Relaxed crystal structures

Mo3Se3Br (R-3), relaxed in r2SCAN+rVV10:
{"group": "R-3", "cell": {"a": 9.961, "c": 10.795}, "sites": [["Mo", "18f", 0.0162, 0.1627, 0.4001], ["Se", "18f", 0.0175, 0.3873, 0.2613], ["Br", "6c", 0, 0, 0.2016]]}

NaMo3Se3 (P63/m), relaxed in r2SCAN+rVV10:
{"group": "P6_3/m", "cell": {"a": 8.649, "c": 4.471}, "sites": [["Na", "2c", "1/3", "2/3", 0.25], ["Mo", "6h", 0.0453, 0.1939, 0.25], ["Se", "6h", 0.3869, 0.2973, 0.25]]}

Mo3Se3I (R-3), relaxed in r2SCAN+rVV10:
{"group": "R-3", "cell": {"a": 10.103, "c": 10.736}, "sites": [["Mo", "18f", 0.0142, 0.1604, 0.3997], ["Se", "18f", 0.0231, 0.3895, 0.2633], ["I", "6c", 0, 0, 0.183]]}

RuMo2Se4 (P-1), relaxed in r2SCAN+rVV10:
{"group": "P-1", "cell": {"a": 6.651, "b": 6.656, "c": 6.752, "alpha": 92.06, "beta": 94.64, "gamma": 94.14}, "sites": [["Ru", "2i", 0.0489, 0.4112, 0.2356], ["Mo", "2i", 0.0845, 0.7648, 0.4484], ["Mo", "2i", 0.2658, 0.4593, 0.5911], ["Se", "2i", 0.1258, 0.2804, 0.8836], ["Se", "2i", 0.2332, 0.1314, 0.3784], ["Se", "2i", 0.2812, 0.7899, 0.7869], ["Se", "2i", 0.37, 0.6297, 0.2682]]}

MoTeSe (P-3m1), relaxed in r2SCAN+rVV10:
{"group": "P-3m1", "cell": {"a": 3.422, "c": 13.659}, "sites": [["Mo", "2d", "1/3", "2/3", 0.2341], ["Te", "2d", "1/3", "2/3", 0.6303], ["Se", "2d", "1/3", "2/3", 0.8834]]}

Mo2TeSe3 (P3m1), relaxed in r2SCAN+rVV10:
{"group": "P3m1", "cell": {"a": 3.362, "c": 13.361}, "sites": [["Mo", "1a", 0, 0, 0], ["Mo", "1b", "1/3", "2/3", 0.4839], ["Te", "1a", 0, 0, 0.6244], ["Se", "1a", 0, 0, 0.3624], ["Se", "1b", "1/3", "2/3", 0.1228], ["Se", "1b", "1/3", "2/3", 0.8774]]}

MoSeS (P-3m1), relaxed in r2SCAN+rVV10:
{"group": "P-3m1", "cell": {"a": 3.241, "c": 12.871}, "sites": [["Mo", "2c", 0, 0, 0.2375], ["Se", "2d", "1/3", "2/3", 0.3688], ["S", "2d", "1/3", "2/3", 0.1193]]}

Mo2TcSe4 (P-1), relaxed in r2SCAN+rVV10:
{"group": "P-1", "cell": {"a": 6.715, "b": 6.764, "c": 6.623, "alpha": 91.33, "beta": 94.25, "gamma": 93.85}, "sites": [["Tc", "2i", 0.0445, 0.4201, 0.2431], ["Mo", "2i", 0.0851, 0.7661, 0.4481], ["Mo", "2i", 0.268, 0.4559, 0.5918], ["Se", "2i", 0.1255, 0.2672, 0.886], ["Se", "2i", 0.2317, 0.1317, 0.3866], ["Se", "2i", 0.2948, 0.7795, 0.7834], ["Se", "2i", 0.3696, 0.634, 0.2646]]}

Mo2TcSe3I (P-1), relaxed in r2SCAN+rVV10:
{"group": "P-1", "cell": {"a": 6.77, "b": 6.779, "c": 6.836, "alpha": 94.23, "beta": 95.22, "gamma": 95.17}, "sites": [["Tc", "2i", 0.0465, 0.4116, 0.2408], ["Mo", "2i", 0.0849, 0.7598, 0.4512], ["Mo", "2i", 0.2607, 0.4572, 0.5888], ["Se", "2i", 0.1246, 0.2887, 0.8786], ["Se", "2i", 0.2208, 0.1298, 0.3757], ["I", "2i", 0.3108, 0.8177, 0.8149], ["Se", "2i", 0.3713, 0.6259, 0.2798]]}
